Relaxed structures from a DFT study of S on Ir's site at the 1/2⟨110⟩ edge dislocation in Ir (Fm-3m)

They can include metastable forms and reference structures, such as a clean host or a free molecule. Learned potentials proposed many of the starting structures, and made any amorphous part.

The defect in the dipole's cell (Ir743S), relaxed in PBEsol with the first 498 atoms held:
744
Lattice="42.242 0 0 0.0701 26.5451 2.3458 0 0 9.383" pbc="T T T"
Ir 19.674 1.133 0.743
Ir 2.668 1.22 0.73
Ir 16.853 1.278 0.72
Ir 5.489 1.352 0.706
Ir 8.315 1.439 0.677
Ir 11.181 1.449 0.669
Ir 14.026 1.4 0.69
Ir 28.224 7.383 0.734
Ir 30.926 7.353 0.733
Ir 33.63 7.372 0.733
Ir 36.332 7.435 0.734
Ir 25.526 7.457 0.736
Ir 39.026 7.532 0.736
Ir 22.84 7.565 0.741
Ir 41.702 7.654 0.747
Ir 42.103 1.085 0.75
Ir 20.177 7.7 0.76
Ir 2.107 7.796 0.775
Ir 17.555 7.863 0.803
Ir 4.707 7.96 0.83
Ir 7.276 8.044 0.896
Ir 9.841 8.022 0.949
Ir 12.414 8.031 0.931
Ir 14.977 8.009 0.867
Ir 6.8 3.602 1.431
Ir 9.733 3.622 1.377
Ir 12.665 3.618 1.392
Ir 23.969 3.109 1.533
Ir 37.836 3.08 1.538
Ir 21.181 3.238 1.515
Ir 40.616 3.198 1.523
Ir 1.162 3.329 1.503
Ir 18.383 3.382 1.49
Ir 3.962 3.468 1.474
Ir 15.565 3.534 1.456
Ir 26.924 9.634 1.507
Ir 29.598 9.582 1.502
Ir 32.273 9.576 1.502
Ir 34.949 9.616 1.505
Ir 24.257 9.728 1.515
Ir 37.622 9.698 1.511
Ir 40.283 9.813 1.522
Ir 0.686 9.95 1.541
Ir 21.604 9.854 1.529
Ir 18.97 10.005 1.554
Ir 3.313 10.1 1.57
Ir 5.931 10.223 1.606
Ir 13.737 10.248 1.623
Ir 16.351 10.158 1.589
Ir 8.541 10.271 1.633
Ir 11.137 10.272 1.638
Ir 0.492 16.664 1.564
Ir 19.172 16.71 1.567
Ir 3.149 16.787 1.577
Ir 16.514 16.827 1.579
Ir 5.818 16.881 1.584
Ir 8.494 16.936 1.588
Ir 11.169 16.945 1.59
Ir 13.844 16.908 1.586
Ir 8.284 5.759 2.011
Ir 11.192 5.761 1.983
Ir 14.15 5.728 2.069
Ir 17.116 5.632 2.23
Ir 5.264 5.703 2.182
Ir 25.435 5.249 2.306
Ir 28.178 5.171 2.312
Ir 33.652 5.159 2.313
Ir 36.393 5.227 2.308
Ir 39.138 5.327 2.3
Ir 22.684 5.359 2.296
Ir 41.892 5.447 2.288
Ir 19.923 5.49 2.277
Ir 2.424 5.579 2.26
Ir 22.99 12.017 2.301
Ir 38.904 11.98 2.296
Ir 41.544 12.115 2.315
Ir 20.355 12.164 2.323
Ir 1.937 12.261 2.339
Ir 21.048 25.434 2.341
Ir 1.424 25.523 2.329
Ir 4.221 25.648 2.309
Ir 18.241 25.573 2.321
Ir 7.017 25.749 2.291
Ir 15.44 25.696 2.301
Ir 9.823 25.798 2.282
Ir 12.638 25.779 2.285
Ir 17.726 12.317 2.352
Ir 4.569 12.395 2.368
Ir 15.094 12.433 2.383
Ir 7.204 12.476 2.398
Ir 9.835 12.503 2.415
Ir 12.462 12.49 2.409
Ir 1.739 18.95 2.353
Ir 17.926 18.993 2.353
Ir 4.428 19.056 2.357
Ir 7.128 19.131 2.358
Ir 15.235 19.091 2.356
Ir 9.832 19.166 2.358
Ir 12.534 19.152 2.358
Ir 6.901 1.404 3.036
Ir 12.611 1.437 3.022
Ir 9.741 1.451 3.015
Ir 40.702 1.019 3.105
Ir 21.08 1.062 3.099
Ir 1.263 1.153 3.086
Ir 18.266 1.205 3.077
Ir 4.078 1.289 3.065
Ir 15.44 1.345 3.052
Ir 26.874 7.415 3.08
Ir 29.575 7.362 3.079
Ir 32.278 7.357 3.079
Ir 34.981 7.399 3.079
Ir 24.181 7.507 3.083
Ir 37.68 7.48 3.08
Ir 21.505 7.63 3.094
Ir 40.367 7.59 3.086
Ir 0.788 7.722 3.104
Ir 18.86 7.777 3.123
Ir 3.413 7.877 3.145
Ir 21.742 14.33 3.109
Ir 40.161 14.284 3.102
Ir 0.554 14.429 3.126
Ir 19.109 14.479 3.132
Ir 3.196 14.561 3.144
Ir 16.465 14.604 3.149
Ir 0.226 21.094 3.146
Ir 19.435 21.139 3.143
Ir 2.979 21.211 3.135
Ir 5.723 21.307 3.128
Ir 13.938 21.339 3.125
Ir 16.682 21.254 3.132
Ir 8.463 21.368 3.123
Ir 11.2 21.38 3.123
Ir 16.264 7.949 3.179
Ir 5.994 8.019 3.209
Ir 13.695 8.034 3.247
Ir 5.849 14.661 3.157
Ir 8.505 14.715 3.168
Ir 11.159 14.723 3.171
Ir 13.813 14.687 3.163
Ir 8.557 8.041 3.273
Ir 11.129 8.018 3.297
Ir 8.262 3.624 3.741
Ir 11.193 3.619 3.722
Ir 19.783 3.308 3.849
Ir 2.56 3.398 3.836
Ir 5.374 3.54 3.803
Ir 16.979 3.456 3.82
Ir 14.134 3.597 3.773
Ir 28.261 9.602 3.85
Ir 30.936 9.573 3.847
Ir 33.611 9.59 3.849
Ir 39.225 3.137 3.877
Ir 22.576 3.172 3.871
Ir 42.009 3.262 3.859
Ir 25.59 9.676 3.856
Ir 36.286 9.652 3.853
Ir 22.928 9.787 3.867
Ir 38.954 9.752 3.861
Ir 20.285 9.927 3.886
Ir 41.608 9.879 3.876
Ir 2.001 10.024 3.9
Ir 17.659 10.085 3.916
Ir 4.623 10.17 3.934
Ir 20.495 16.641 3.904
Ir 41.413 16.594 3.9
Ir 1.818 16.728 3.917
Ir 4.482 16.838 3.927
Ir 17.845 16.773 3.92
Ir 7.156 16.914 3.933
Ir 9.832 16.946 3.935
Ir 12.507 16.933 3.934
Ir 15.18 16.873 3.929
Ir 1.507 23.342 3.911
Ir 18.154 23.39 3.906
Ir 4.286 23.459 3.897
Ir 7.058 23.548 3.886
Ir 15.374 23.501 3.892
Ir 9.83 23.593 3.882
Ir 12.601 23.575 3.884
Ir 15.043 10.213 3.953
Ir 7.238 10.257 3.968
Ir 9.84 10.274 3.984
Ir 12.435 10.265 3.979
Ir 9.744 5.763 4.33
Ir 6.777 5.737 4.43
Ir 12.648 5.752 4.35
Ir 15.676 5.691 4.517
Ir 24.061 5.301 4.647
Ir 37.765 5.274 4.65
Ir 21.305 5.423 4.634
Ir 40.514 5.385 4.641
Ir 1.031 5.513 4.623
Ir 3.833 5.646 4.58
Ir 18.526 5.561 4.604
Ir 37.58 11.921 4.634
Ir 24.311 11.953 4.638
Ir 5.619 25.703 4.646
Ir 14.04 25.745 4.637
Ir 8.418 25.781 4.63
Ir 11.232 25.798 4.628
Ir 26.807 5.205 4.655
Ir 35.022 5.188 4.657
Ir 40.225 12.045 4.651
Ir 21.671 12.089 4.657
Ir 0.62 12.187 4.672
Ir 19.04 12.241 4.683
Ir 3.253 12.332 4.699
Ir 5.886 12.443 4.729
Ir 16.41 12.382 4.713
Ir 13.778 12.468 4.744
Ir 0.401 18.888 4.692
Ir 19.265 18.933 4.693
Ir 3.081 19.006 4.701
Ir 16.582 19.046 4.701
Ir 5.777 19.098 4.703
Ir 13.885 19.127 4.703
Ir 8.48 19.154 4.704
Ir 11.183 19.165 4.704
Ir 19.644 25.504 4.677
Ir 42.266 25.457 4.684
Ir 2.823 25.587 4.665
Ir 16.84 25.638 4.656
Ir 8.52 12.495 4.755
Ir 11.148 12.501 4.761
Ir 19.675 1.132 5.434
Ir 42.103 1.085 5.442
Ir 2.668 1.22 5.422
Ir 16.853 1.279 5.411
Ir 5.489 1.353 5.398
Ir 8.315 1.439 5.369
Ir 11.181 1.449 5.36
Ir 14.027 1.4 5.381
Ir 28.224 7.383 5.425
Ir 30.926 7.353 5.424
Ir 33.63 7.372 5.425
Ir 36.332 7.435 5.425
Ir 25.526 7.457 5.427
Ir 39.026 7.532 5.428
Ir 22.84 7.565 5.433
Ir 41.702 7.653 5.439
Ir 20.177 7.7 5.451
Ir 2.107 7.796 5.467
Ir 17.555 7.863 5.494
Ir 4.706 7.96 5.521
Ir 20.427 14.406 5.467
Ir 41.478 14.357 5.46
Ir 1.874 14.498 5.481
Ir 17.789 14.546 5.487
Ir 4.521 14.617 5.497
Ir 7.177 14.694 5.509
Ir 9.832 14.725 5.517
Ir 12.485 14.711 5.514
Ir 15.139 14.652 5.502
Ir 1.604 21.155 5.486
Ir 18.057 21.2 5.483
Ir 4.352 21.263 5.477
Ir 7.094 21.343 5.471
Ir 15.309 21.3 5.474
Ir 9.832 21.38 5.468
Ir 12.568 21.366 5.469
Ir 7.276 8.044 5.588
Ir 9.841 8.022 5.641
Ir 12.414 8.031 5.622
Ir 14.977 8.009 5.559
Ir 15.564 3.534 6.148
Ir 6.8 3.602 6.122
Ir 9.733 3.622 6.068
Ir 12.665 3.618 6.084
Ir 23.969 3.109 6.225
Ir 37.836 3.08 6.229
Ir 21.181 3.238 6.207
Ir 40.616 3.198 6.214
Ir 1.162 3.329 6.194
Ir 18.384 3.381 6.181
Ir 3.962 3.468 6.166
Ir 26.924 9.634 6.198
Ir 29.598 9.582 6.194
Ir 32.273 9.576 6.193
Ir 34.949 9.616 6.197
Ir 24.257 9.728 6.206
Ir 37.622 9.698 6.203
Ir 40.283 9.813 6.213
Ir 0.686 9.95 6.232
Ir 21.604 9.854 6.221
Ir 18.97 10.005 6.245
Ir 2.897 23.403 6.249
Ir 16.763 23.449 6.244
Ir 5.673 23.508 6.236
Ir 13.988 23.544 6.232
Ir 8.444 23.577 6.229
Ir 11.215 23.592 6.228
Ir 3.313 10.1 6.262
Ir 5.931 10.223 6.298
Ir 13.737 10.248 6.314
Ir 16.351 10.158 6.28
Ir 8.541 10.271 6.324
Ir 11.137 10.272 6.33
Ir 0.492 16.664 6.256
Ir 19.172 16.71 6.259
Ir 3.149 16.787 6.269
Ir 16.514 16.827 6.271
Ir 5.818 16.881 6.276
Ir 8.494 16.936 6.28
Ir 11.169 16.945 6.281
Ir 13.844 16.908 6.277
Ir 0.115 23.28 6.266
Ir 19.548 23.326 6.261
Ir 8.284 5.759 6.702
Ir 11.192 5.761 6.675
Ir 14.15 5.728 6.76
Ir 17.116 5.632 6.922
Ir 5.264 5.703 6.873
Ir 25.435 5.249 6.998
Ir 28.178 5.17 7.004
Ir 33.652 5.159 7.005
Ir 36.393 5.227 7
Ir 39.138 5.327 6.992
Ir 22.684 5.359 6.987
Ir 41.892 5.447 6.98
Ir 19.923 5.49 6.968
Ir 2.424 5.579 6.952
Ir 22.99 12.017 6.993
Ir 38.904 11.98 6.988
Ir 41.544 12.115 7.006
Ir 20.355 12.164 7.015
Ir 1.936 12.261 7.031
Ir 17.726 12.317 7.043
Ir 1.739 18.95 7.044
Ir 17.926 18.993 7.044
Ir 4.428 19.056 7.048
Ir 7.128 19.131 7.049
Ir 15.235 19.091 7.048
Ir 9.832 19.166 7.05
Ir 12.534 19.152 7.049
Ir 21.048 25.434 7.033
Ir 1.424 25.523 7.02
Ir 4.221 25.648 7.001
Ir 18.241 25.573 7.013
Ir 7.017 25.749 6.983
Ir 15.441 25.696 6.992
Ir 9.823 25.798 6.973
Ir 12.638 25.779 6.977
Ir 4.569 12.395 7.059
Ir 15.094 12.433 7.075
Ir 7.204 12.476 7.089
Ir 9.835 12.503 7.106
Ir 12.462 12.49 7.101
Ir 15.44 1.345 7.743
Ir 6.901 1.405 7.728
Ir 12.611 1.437 7.714
Ir 9.741 1.451 7.706
Ir 40.702 1.019 7.797
Ir 21.08 1.062 7.791
Ir 1.264 1.153 7.778
Ir 18.266 1.205 7.769
Ir 4.078 1.289 7.756
Ir 26.874 7.415 7.772
Ir 29.575 7.362 7.77
Ir 32.278 7.357 7.77
Ir 34.981 7.399 7.771
Ir 24.181 7.507 7.775
Ir 37.68 7.48 7.772
Ir 21.505 7.63 7.786
Ir 40.367 7.59 7.777
Ir 0.788 7.722 7.796
Ir 18.86 7.777 7.815
Ir 3.413 7.877 7.837
Ir 21.742 14.33 7.801
Ir 40.161 14.284 7.794
Ir 0.554 14.429 7.817
Ir 19.109 14.479 7.824
Ir 3.196 14.561 7.835
Ir 16.465 14.604 7.841
Ir 5.849 14.661 7.849
Ir 0.226 21.094 7.838
Ir 19.435 21.139 7.835
Ir 2.979 21.211 7.827
Ir 5.723 21.307 7.819
Ir 13.938 21.339 7.817
Ir 16.682 21.254 7.824
Ir 8.463 21.368 7.815
Ir 11.2 21.38 7.814
Ir 16.264 7.949 7.87
Ir 5.994 8.019 7.9
Ir 13.695 8.034 7.938
Ir 8.505 14.715 7.86
Ir 11.159 14.723 7.863
Ir 13.813 14.687 7.855
Ir 8.558 8.041 7.964
Ir 11.129 8.018 7.988
Ir 8.262 3.625 8.433
Ir 11.194 3.619 8.413
Ir 19.783 3.308 8.541
Ir 2.56 3.398 8.527
Ir 5.374 3.54 8.494
Ir 16.979 3.456 8.511
Ir 14.134 3.597 8.465
Ir 28.261 9.602 8.542
Ir 30.935 9.573 8.539
Ir 33.611 9.59 8.54
Ir 25.59 9.676 8.547
Ir 36.286 9.652 8.545
Ir 39.225 3.137 8.568
Ir 22.576 3.172 8.562
Ir 42.009 3.262 8.551
Ir 22.928 9.787 8.558
Ir 38.954 9.752 8.553
Ir 20.285 9.927 8.577
Ir 41.608 9.879 8.567
Ir 2.001 10.024 8.591
Ir 17.659 10.085 8.608
Ir 4.623 10.17 8.625
Ir 15.043 10.213 8.644
Ir 20.495 16.641 8.596
Ir 41.413 16.594 8.592
Ir 1.818 16.728 8.609
Ir 4.482 16.838 8.619
Ir 17.845 16.773 8.612
Ir 7.156 16.914 8.624
Ir 9.832 16.946 8.627
Ir 12.507 16.933 8.625
Ir 15.18 16.873 8.62
Ir 1.507 23.342 8.603
Ir 18.154 23.39 8.598
Ir 4.286 23.459 8.588
Ir 7.058 23.548 8.577
Ir 15.374 23.501 8.583
Ir 9.83 23.593 8.574
Ir 12.601 23.575 8.575
Ir 7.238 10.257 8.659
Ir 9.84 10.274 8.675
Ir 12.435 10.265 8.671
Ir 9.744 5.764 9.022
Ir 12.648 5.752 9.041
Ir 6.776 5.737 9.122
Ir 15.676 5.691 9.209
Ir 26.807 5.205 9.347
Ir 35.022 5.188 9.348
Ir 24.061 5.301 9.339
Ir 37.765 5.274 9.342
Ir 21.305 5.423 9.326
Ir 40.515 5.385 9.332
Ir 1.031 5.513 9.315
Ir 3.833 5.646 9.271
Ir 18.526 5.561 9.295
Ir 37.58 11.921 9.326
Ir 24.311 11.953 9.33
Ir 40.225 12.045 9.342
Ir 21.671 12.089 9.349
Ir 16.84 25.638 9.348
Ir 5.619 25.703 9.337
Ir 14.04 25.745 9.329
Ir 8.418 25.781 9.322
Ir 11.232 25.798 9.319
Ir 0.62 12.187 9.363
Ir 19.04 12.241 9.374
Ir 3.253 12.332 9.39
Ir 5.886 12.443 9.421
Ir 16.41 12.382 9.404
Ir 8.52 12.495 9.446
Ir 13.777 12.468 9.436
Ir 0.401 18.888 9.384
Ir 19.265 18.933 9.385
Ir 3.081 19.006 9.393
Ir 16.582 19.046 9.392
Ir 5.777 19.098 9.395
Ir 13.885 19.127 9.395
Ir 8.48 19.154 9.395
Ir 11.183 19.165 9.395
Ir 19.644 25.504 9.369
Ir 42.266 25.457 9.375
Ir 2.823 25.587 9.356
Ir 11.148 12.501 9.452
Ir 20.427 14.406 10.159
Ir 41.478 14.357 10.152
Ir 1.874 14.498 10.172
Ir 17.789 14.546 10.179
Ir 4.521 14.617 10.188
Ir 7.177 14.694 10.201
Ir 9.832 14.725 10.209
Ir 12.485 14.711 10.206
Ir 15.139 14.652 10.194
Ir 1.604 21.155 10.178
Ir 18.057 21.2 10.175
Ir 4.352 21.263 10.168
Ir 7.094 21.343 10.162
Ir 15.309 21.3 10.166
Ir 9.832 21.38 10.16
Ir 12.568 21.366 10.161
Ir 2.897 23.403 10.941
Ir 16.763 23.449 10.936
Ir 5.673 23.508 10.928
Ir 13.988 23.544 10.924
Ir 8.444 23.577 10.92
Ir 11.215 23.592 10.92
Ir 0.115 23.28 10.957
Ir 19.548 23.326 10.952
Ir 30.899 0.631 0.754
Ir 28.11 0.716 0.751
Ir 33.688 0.704 0.753
Ir 25.275 0.876 0.762
Ir 36.52 0.851 0.765
Ir 22.474 1.004 0.757
Ir 39.314 0.968 0.761
Ir 29.529 2.902 1.529
Ir 32.283 2.896 1.53
Ir 26.763 2.989 1.526
Ir 35.047 2.972 1.529
Ir 29.679 16.184 1.515
Ir 32.225 16.176 1.514
Ir 27.073 16.298 1.521
Ir 34.832 16.277 1.518
Ir 24.454 16.43 1.54
Ir 37.452 16.396 1.536
Ir 40.082 16.53 1.552
Ir 21.825 16.574 1.556
Ir 30.916 5.123 2.308
Ir 28.281 11.805 2.285
Ir 30.942 11.78 2.278
Ir 33.604 11.792 2.284
Ir 25.631 11.898 2.293
Ir 36.257 11.873 2.29
Ir 28.577 18.449 2.288
Ir 33.332 18.437 2.285
Ir 25.934 18.594 2.311
Ir 35.976 18.567 2.308
Ir 23.287 18.727 2.337
Ir 38.623 18.689 2.334
Ir 41.294 18.82 2.345
Ir 20.613 18.864 2.347
Ir 29.552 24.947 2.323
Ir 32.375 24.941 2.324
Ir 23.828 25.314 2.344
Ir 38.094 25.282 2.347
Ir 40.88 25.4 2.342
Ir 30.956 19.625 2.396
Ir 26.634 25.179 2.352
Ir 35.291 25.158 2.354
Ir 29.502 0.664 3.101
Ir 32.296 0.658 3.102
Ir 26.693 0.794 3.1
Ir 35.103 0.775 3.103
Ir 23.875 0.94 3.106
Ir 37.916 0.909 3.11
Ir 29.629 13.976 3.059
Ir 32.265 13.969 3.057
Ir 34.895 14.048 3.071
Ir 27.002 14.069 3.075
Ir 24.375 14.196 3.096
Ir 37.524 14.163 3.091
Ir 24.863 20.876 3.15
Ir 22.152 21.007 3.141
Ir 39.755 20.967 3.143
Ir 27.587 20.733 3.176
Ir 34.321 20.716 3.178
Ir 37.046 20.846 3.151
Ir 28.369 16.227 3.847
Ir 30.952 16.158 3.84
Ir 33.536 16.214 3.844
Ir 28.147 2.939 3.873
Ir 30.906 2.888 3.874
Ir 33.665 2.927 3.875
Ir 25.368 3.05 3.873
Ir 36.441 3.027 3.876
Ir 36.142 16.336 3.871
Ir 25.763 16.364 3.875
Ir 23.138 16.5 3.894
Ir 38.768 16.461 3.89
Ir 29.299 22.771 3.89
Ir 32.618 22.763 3.89
Ir 26.463 22.999 3.937
Ir 35.454 22.977 3.937
Ir 23.689 23.137 3.924
Ir 38.226 23.103 3.926
Ir 40.989 23.22 3.919
Ir 20.92 23.262 3.916
S 30.956 21.097 4.102
Ir 29.611 11.775 4.628
Ir 32.273 11.769 4.628
Ir 34.927 11.838 4.635
Ir 26.96 11.857 4.637
Ir 29.72 18.341 4.612
Ir 32.192 18.335 4.611
Ir 27.179 18.502 4.644
Ir 34.733 18.48 4.64
Ir 29.549 5.131 4.655
Ir 32.281 5.126 4.655
Ir 37.332 18.623 4.67
Ir 24.579 18.656 4.673
Ir 21.94 18.796 4.688
Ir 39.969 18.753 4.686
Ir 30.963 24.908 4.685
Ir 28.081 25.075 4.683
Ir 33.846 25.061 4.684
Ir 25.229 25.247 4.692
Ir 36.694 25.22 4.694
Ir 39.486 25.34 4.69
Ir 22.433 25.378 4.687
Ir 30.899 0.633 5.449
Ir 22.473 1.004 5.448
Ir 28.32 14.024 5.416
Ir 30.947 13.959 5.402
Ir 33.576 14.011 5.413
Ir 25.686 14.128 5.434
Ir 36.211 14.101 5.43
Ir 38.842 14.223 5.443
Ir 23.059 14.261 5.448
Ir 28.098 0.727 5.45
Ir 33.7 0.714 5.452
Ir 36.516 0.85 5.454
Ir 25.278 0.875 5.451
Ir 39.314 0.968 5.453
Ir 26.252 20.815 5.503
Ir 35.655 20.792 5.503
Ir 23.511 20.943 5.489
Ir 38.397 20.908 5.491
Ir 41.122 21.029 5.49
Ir 20.785 21.073 5.488
Ir 29.164 20.682 5.627
Ir 32.744 20.675 5.629
Ir 29.529 2.904 6.219
Ir 32.283 2.898 6.22
Ir 26.758 2.997 6.221
Ir 35.053 2.979 6.223
Ir 29.674 16.191 6.205
Ir 32.23 16.182 6.203
Ir 27.065 16.288 6.213
Ir 34.839 16.267 6.21
Ir 24.45 16.428 6.232
Ir 37.456 16.395 6.228
Ir 40.085 16.528 6.243
Ir 21.823 16.572 6.248
Ir 27.848 22.903 6.275
Ir 34.07 22.887 6.276
Ir 36.845 23.043 6.274
Ir 25.071 23.071 6.273
Ir 22.308 23.2 6.266
Ir 39.605 23.163 6.269
Ir 30.956 22.711 6.5
Ir 30.957 18.93 6.897
Ir 30.916 5.123 7.001
Ir 28.282 11.809 6.978
Ir 30.942 11.782 6.97
Ir 33.603 11.796 6.976
Ir 25.631 11.898 6.984
Ir 36.257 11.873 6.981
Ir 28.473 18.413 6.981
Ir 33.437 18.4 6.978
Ir 25.899 18.596 7
Ir 36.012 18.569 6.996
Ir 23.268 18.727 7.027
Ir 38.641 18.689 7.025
Ir 41.299 18.82 7.037
Ir 20.609 18.864 7.038
Ir 29.527 24.979 7.013
Ir 32.401 24.971 7.014
Ir 26.644 25.175 7.036
Ir 35.281 25.155 7.038
Ir 23.829 25.315 7.036
Ir 38.093 25.282 7.039
Ir 40.881 25.4 7.033
Ir 29.503 0.663 7.788
Ir 32.296 0.656 7.789
Ir 26.686 0.803 7.798
Ir 35.111 0.784 7.8
Ir 23.878 0.939 7.796
Ir 37.914 0.908 7.8
Ir 29.627 13.986 7.753
Ir 32.267 13.979 7.752
Ir 34.896 14.047 7.766
Ir 27 14.068 7.769
Ir 24.374 14.197 7.788
Ir 37.525 14.163 7.783
Ir 27.588 20.729 7.842
Ir 34.323 20.711 7.844
Ir 24.866 20.881 7.85
Ir 22.151 21.009 7.835
Ir 39.756 20.969 7.836
Ir 37.044 20.852 7.851
Ir 28.368 16.242 8.549
Ir 30.952 16.165 8.539
Ir 33.537 16.227 8.546
Ir 30.953 20.862 8.511
Ir 28.15 2.938 8.564
Ir 30.906 2.884 8.569
Ir 33.662 2.926 8.566
Ir 36.445 3.033 8.571
Ir 25.363 3.055 8.567
Ir 36.142 16.339 8.569
Ir 25.763 16.367 8.573
Ir 23.138 16.501 8.587
Ir 38.768 16.462 8.583
Ir 29.196 22.805 8.608
Ir 32.721 22.796 8.608
Ir 26.46 23.001 8.62
Ir 35.457 22.979 8.621
Ir 23.682 23.138 8.616
Ir 38.232 23.104 8.618
Ir 40.992 23.221 8.611
Ir 20.916 23.263 8.608
Ir 29.55 5.132 9.345
Ir 32.281 5.126 9.346
Ir 29.611 11.775 9.32
Ir 32.273 11.769 9.319
Ir 34.926 11.84 9.326
Ir 26.96 11.859 9.328
Ir 29.741 18.378 9.329
Ir 32.172 18.371 9.325
Ir 27.19 18.518 9.342
Ir 34.723 18.494 9.339
Ir 37.33 18.625 9.36
Ir 24.581 18.658 9.363
Ir 21.942 18.798 9.38
Ir 39.967 18.755 9.378
Ir 30.963 24.906 9.362
Ir 28.06 25.091 9.387
Ir 33.866 25.076 9.388
Ir 25.23 25.248 9.382
Ir 36.694 25.221 9.384
Ir 39.487 25.341 9.381
Ir 22.431 25.379 9.379
Ir 28.317 14.023 10.106
Ir 30.947 13.966 10.091
Ir 33.578 14.009 10.104
Ir 25.688 14.129 10.125
Ir 36.21 14.102 10.121
Ir 38.841 14.224 10.135
Ir 23.06 14.263 10.14
Ir 28.983 20.687 10.246
Ir 32.925 20.679 10.246
Ir 26.25 20.818 10.208
Ir 35.658 20.794 10.209
Ir 23.501 20.942 10.18
Ir 38.408 20.907 10.181
Ir 41.129 21.028 10.181
Ir 20.778 21.072 10.179
Ir 30.959 22.579 10.767
Ir 27.827 22.921 10.983
Ir 34.09 22.905 10.984
Ir 36.852 23.042 10.962
Ir 25.065 23.07 10.961
Ir 22.306 23.199 10.957
Ir 39.607 23.162 10.96
